Relaxed crystal structures

Mg2SiS4 (I-4), relaxed in r2SCAN+rVV10:
{"group": "I-4", "cell": {"a": 5.322, "c": 10.807}, "sites": [["Mg", "2a", 0, 0, 0], ["Si", "2b", 0, 0, 0.5], ["Mg", "2c", 0, 0.5, 0.25], ["S", "8g", 0.2917, 0.2616, 0.1215]]}

MgAl2S4 (Pc), relaxed in r2SCAN+rVV10:
{"group": "Pn", "cell": {"a": 7.738, "b": 6.439, "c": 6.137, "beta": 90.18}, "sites": [["Mg", "2a", 0, 0.1675, 0], ["Al", "2a", 0.0042, 0.8228, 0.5054], ["Al", "2a", 0.2524, 0.3263, 0.5023], ["S", "2a", 0.0084, 0.16, 0.4013], ["S", "2a", 1.0005, 0.8073, 0.8738], ["S", "2a", 0.2655, 0.33, 0.8701], ["S", "2a", 0.7376, 0.3457, 0.874]]}

CaAl2S4 (Pc), relaxed in r2SCAN+rVV10:
{"group": "Pn", "cell": {"a": 9.029, "b": 6.031, "c": 6.001, "beta": 90.31}, "sites": [["Ca", "2a", 0, 0.2351, 0], ["Al", "2a", 0.0022, 0.8101, 0.5394], ["Al", "2a", 0.2499, 0.3218, 0.5318], ["S", "2a", 0.0227, 0.1775, 0.4718], ["S", "2a", 0.9791, 0.7679, 0.9121], ["S", "2a", 0.2878, 0.3166, 0.9011], ["S", "2a", 0.7109, 0.3334, 0.9019]]}

MgAl2S4 (Pmn21), relaxed in r2SCAN+rVV10:
{"group": "Pmn2_1", "cell": {"a": 7.315, "b": 6.77, "c": 6.131}, "sites": [["Mg", "2a", 0, 0.1592, 0], ["Al", "4b", 0.2506, 0.3459, 0.5032], ["S", "2a", 0, 0.1699, 0.4013], ["S", "2a", 0, 0.8166, 0.8744], ["S", "4b", 0.2636, 0.3448, 0.8715]]}
